Relaxed structures from a DFT study of an adlayer of NH3 on Al-terminated Al3Ta(110)

They can include metastable forms and reference structures, such as a clean host or a free molecule. Learned potentials proposed many of the starting structures, and made any amorphous part.

A slab (Al66H24N8Ta18), relaxed in rev-vdW-DF2 with the first 48 atoms held:
116
Lattice="10.8783 0 0 -2.7196 12.8247 0 0 0 25" pbc="T T F"
Al 1.36 2.138 6
Al 4.079 2.138 6
Al 6.799 2.138 6
Al 9.518 2.138 6
Al -1.36 6.412 6
Al 1.36 6.412 6
Al 4.079 6.412 6
Al 6.799 6.412 6
Al -1.36 10.687 6
Al 1.36 10.687 6
Al 4.079 10.687 6
Al 6.799 10.687 6
Al 0 0 7.36
Ta 2.72 0 7.36
Al 5.439 0 7.36
Ta 8.159 0 7.36
Ta 0 4.275 7.36
Al 2.72 4.275 7.36
Ta 5.439 4.275 7.36
Al 8.159 4.275 7.36
Al 0 8.55 7.36
Ta 2.72 8.55 7.36
Al 5.439 8.55 7.36
Ta 8.159 8.55 7.36
Al 1.36 2.138 8.72
Al 4.079 2.138 8.72
Al 6.799 2.138 8.72
Al 9.518 2.138 8.72
Al -1.36 6.412 8.72
Al 1.36 6.412 8.72
Al 4.079 6.412 8.72
Al 6.799 6.412 8.72
Al -1.36 10.687 8.72
Al 1.36 10.687 8.72
Al 4.079 10.687 8.72
Al 6.799 10.687 8.72
Ta 0 0 10.079
Al 2.72 0 10.079
Ta 5.439 0 10.079
Al 8.159 0 10.079
Al 0 4.275 10.079
Ta 2.72 4.275 10.079
Al 5.439 4.275 10.079
Ta 8.159 4.275 10.079
Ta 0 8.55 10.079
Al 2.72 8.55 10.079
Ta 5.439 8.55 10.079
Al 8.159 8.55 10.079
Al 1.362 2.136 11.398
Al 4.08 2.138 11.425
Al 6.801 2.136 11.398
Al 9.519 2.138 11.425
Al -1.36 6.412 11.405
Al 1.36 6.413 11.406
Al 4.08 6.412 11.405
Al 6.799 6.413 11.406
Al -1.361 10.687 11.426
Al 1.357 10.69 11.401
Al 4.078 10.687 11.426
Al 6.797 10.69 11.4
Ta 2.716 0.002 12.776
Ta 8.155 0.002 12.776
Ta 0.006 4.283 12.784
Ta 5.445 4.283 12.784
Ta 2.711 8.542 12.78
Ta 8.15 8.543 12.78
Al 5.436 -0.001 12.995
Al 10.875 -0.001 12.995
Al 2.733 4.283 13.008
Al 8.172 4.283 13.008
Al -0.01 8.544 13.006
Al 5.429 8.544 13.006
Al 1.364 2.144 13.999
Al 6.803 2.144 13.999
Al 1.35 10.675 14.007
Al 6.789 10.675 14.007
Al 4.086 2.138 14.135
Al 9.525 2.139 14.135
Al -1.332 6.442 14.081
Al 1.387 6.389 14.073
Al 4.107 6.442 14.081
Al 6.826 6.39 14.074
Al -1.37 10.692 14.134
Al 4.069 10.691 14.134
H 0.616 4.982 16.116
H 6.054 4.985 16.117
H 3.316 7.85 16.112
H 8.757 7.851 16.113
N 4.088 1.797 16.224
N 9.527 1.799 16.224
H 2.255 5.023 16.219
H 7.694 5.026 16.221
N 1.421 5.627 16.162
N 6.859 5.629 16.162
N -1.298 7.228 16.16
N 4.139 7.228 16.16
H -0.472 7.844 16.195
H 4.965 7.845 16.195
N -1.377 11.127 16.215
N 4.062 11.124 16.215
H -1.338 12.159 16.23
H 4.101 12.155 16.232
H 4.06 0.771 16.32
H 9.491 0.772 16.32
H 10.363 2.149 16.712
H 3.24 2.166 16.681
H 4.921 2.155 16.714
H 8.683 2.174 16.683
H -2.218 10.82 16.726
H -0.536 10.788 16.702
H 3.222 10.816 16.726
H 4.904 10.784 16.702
H 1.366 6.183 17.028
H 6.803 6.187 17.028
H -1.332 6.683 17.035
H 4.106 6.684 17.035

A slab (Al66H24N8Ta18), relaxed in rev-vdW-DF2 with the first 48 atoms held:
116
Lattice="10.8783 0 0 -2.7196 12.8247 0 0 0 25" pbc="T T F"
Al 1.36 2.138 6
Al 4.079 2.138 6
Al 6.799 2.138 6
Al 9.518 2.138 6
Al -1.36 6.412 6
Al 1.36 6.412 6
Al 4.079 6.412 6
Al 6.799 6.412 6
Al -1.36 10.687 6
Al 1.36 10.687 6
Al 4.079 10.687 6
Al 6.799 10.687 6
Al 0 0 7.36
Ta 2.72 0 7.36
Al 5.439 0 7.36
Ta 8.159 0 7.36
Ta 0 4.275 7.36
Al 2.72 4.275 7.36
Ta 5.439 4.275 7.36
Al 8.159 4.275 7.36
Al 0 8.55 7.36
Ta 2.72 8.55 7.36
Al 5.439 8.55 7.36
Ta 8.159 8.55 7.36
Al 1.36 2.138 8.72
Al 4.079 2.138 8.72
Al 6.799 2.138 8.72
Al 9.518 2.138 8.72
Al -1.36 6.412 8.72
Al 1.36 6.412 8.72
Al 4.079 6.412 8.72
Al 6.799 6.412 8.72
Al -1.36 10.687 8.72
Al 1.36 10.687 8.72
Al 4.079 10.687 8.72
Al 6.799 10.687 8.72
Ta 0 0 10.079
Al 2.72 0 10.079
Ta 5.439 0 10.079
Al 8.159 0 10.079
Al 0 4.275 10.079
Ta 2.72 4.275 10.079
Al 5.439 4.275 10.079
Ta 8.159 4.275 10.079
Ta 0 8.55 10.079
Al 2.72 8.55 10.079
Ta 5.439 8.55 10.079
Al 8.159 8.55 10.079
Al 1.363 2.136 11.398
Al 4.08 2.138 11.425
Al 6.802 2.136 11.398
Al 9.52 2.138 11.425
Al -1.36 6.412 11.405
Al 1.36 6.413 11.406
Al 4.08 6.412 11.405
Al 6.799 6.413 11.406
Al -1.361 10.686 11.425
Al 1.358 10.689 11.401
Al 4.079 10.686 11.425
Al 6.797 10.689 11.4
Ta 2.716 0.001 12.776
Ta 8.155 0.001 12.776
Ta 0.006 4.282 12.784
Ta 5.445 4.282 12.784
Ta 2.711 8.542 12.781
Ta 8.15 8.542 12.781
Al 2.733 4.282 13.008
Al 8.172 4.283 13.008
Al -0.01 8.544 13.006
Al 5.429 8.544 13.006
Al 2.716 12.823 12.995
Al 8.155 12.823 12.995
Al 1.364 2.144 13.999
Al 6.803 2.144 13.998
Al 1.35 10.675 14.008
Al 6.789 10.675 14.007
Al 4.086 2.138 14.135
Al 9.525 2.138 14.135
Al -1.332 6.441 14.081
Al 1.387 6.388 14.074
Al 4.108 6.441 14.081
Al 6.826 6.388 14.074
Al -1.371 10.691 14.134
Al 4.069 10.69 14.134
H 0.62 4.974 16.113
H 6.056 4.977 16.114
H 3.319 7.845 16.118
H 8.757 7.843 16.117
N 4.087 1.78 16.221
N 9.527 1.779 16.222
H 2.26 5.019 16.216
H 7.696 5.017 16.215
N 1.424 5.621 16.161
N 6.862 5.621 16.161
N -1.298 7.222 16.161
N 4.142 7.223 16.16
H -0.472 7.838 16.196
H 4.968 7.84 16.194
N -1.376 11.111 16.218
N 4.062 11.111 16.218
H -1.343 12.142 16.244
H 4.091 12.142 16.243
H 4.054 0.752 16.305
H 9.493 0.751 16.303
H 3.242 2.147 16.683
H 4.922 2.127 16.715
H 8.683 2.147 16.686
H 10.364 2.124 16.714
H -2.213 10.793 16.727
H -0.531 10.772 16.699
H 3.225 10.79 16.727
H 4.908 10.774 16.7
H 1.368 6.173 17.03
H 6.808 6.174 17.03
H -1.33 6.674 17.034
H 4.112 6.676 17.034

A slab (Al66H24N8Ta18), relaxed in rev-vdW-DF2 with the first 48 atoms held:
116
Lattice="10.8783 0 0 -2.7196 12.8247 0 0 0 25" pbc="T T F"
Al 1.36 2.138 6
Al 4.079 2.138 6
Al 6.799 2.138 6
Al 9.518 2.138 6
Al -1.36 6.412 6
Al 1.36 6.412 6
Al 4.079 6.412 6
Al 6.799 6.412 6
Al -1.36 10.687 6
Al 1.36 10.687 6
Al 4.079 10.687 6
Al 6.799 10.687 6
Al 0 0 7.36
Ta 2.72 0 7.36
Al 5.439 0 7.36
Ta 8.159 0 7.36
Ta 0 4.275 7.36
Al 2.72 4.275 7.36
Ta 5.439 4.275 7.36
Al 8.159 4.275 7.36
Al 0 8.55 7.36
Ta 2.72 8.55 7.36
Al 5.439 8.55 7.36
Ta 8.159 8.55 7.36
Al 1.36 2.138 8.72
Al 4.079 2.138 8.72
Al 6.799 2.138 8.72
Al 9.518 2.138 8.72
Al -1.36 6.412 8.72
Al 1.36 6.412 8.72
Al 4.079 6.412 8.72
Al 6.799 6.412 8.72
Al -1.36 10.687 8.72
Al 1.36 10.687 8.72
Al 4.079 10.687 8.72
Al 6.799 10.687 8.72
Ta 0 0 10.079
Al 2.72 0 10.079
Ta 5.439 0 10.079
Al 8.159 0 10.079
Al 0 4.275 10.079
Ta 2.72 4.275 10.079
Al 5.439 4.275 10.079
Ta 8.159 4.275 10.079
Ta 0 8.55 10.079
Al 2.72 8.55 10.079
Ta 5.439 8.55 10.079
Al 8.159 8.55 10.079
Al 1.36 2.134 11.401
Al 4.078 2.134 11.428
Al 6.8 2.14 11.393
Al 9.519 2.14 11.427
Al -1.357 6.415 11.407
Al 1.359 6.418 11.412
Al 4.078 6.407 11.403
Al 6.803 6.41 11.401
Al -1.358 10.69 11.428
Al 1.356 10.693 11.428
Al 4.078 10.684 11.392
Al 6.799 10.686 11.396
Ta 8.147 0.008 12.775
Ta 0.004 4.284 12.785
Ta 5.445 4.284 12.781
Ta 2.718 8.544 12.782
Ta 8.156 8.544 12.782
Ta -0.009 12.818 12.781
Al 5.424 -0.001 13.013
Al 2.732 4.28 13.013
Al 8.172 4.284 13.004
Al 5.441 8.507 12.958
Al 8.146 12.82 12.999
Al 0.002 8.576 13.053
Al 1.365 2.137 14.002
Al 6.797 2.151 13.987
Al 4.102 10.663 13.989
Al 6.77 10.653 14.004
Al 4.077 2.134 14.141
Al 9.526 2.14 14.139
Al -1.329 6.44 14.078
Al 1.385 6.386 14.085
Al 4.106 6.447 14.083
Al 6.83 6.388 14.068
Al -1.376 10.709 14.131
Al 1.367 10.709 14.139
H 0.629 4.965 16.124
H 6.036 5.023 16.122
N 4.162 7.268 16.143
H 8.748 7.824 16.127
H 3.314 7.856 16.111
H 4.953 7.931 16.148
H 9.186 0.72 16.248
N 9.467 1.712 16.212
H 2.267 5.044 16.242
H 7.677 5.027 16.214
N 1.42 5.628 16.171
N 6.857 5.649 16.155
N -1.321 7.185 16.177
H -0.483 7.784 16.243
N 4.143 2.078 16.26
N 1.615 10.876 16.281
N -1.601 11.1 16.256
H 2.621 11.042 16.436
H -1.346 12.095 16.369
H 8.278 11 16.486
H 4.957 1.533 16.582
H 4.25 3.028 16.643
H 3.283 1.664 16.653
H 10.37 1.827 16.695
H 8.748 2.248 16.717
H 1.101 11.663 16.706
H 1.376 10.016 16.799
H -1.074 10.549 16.95
H 1.346 6.188 17.034
H 6.818 6.218 17.014
H -1.379 6.625 17.041
H 4.174 6.74 17.029
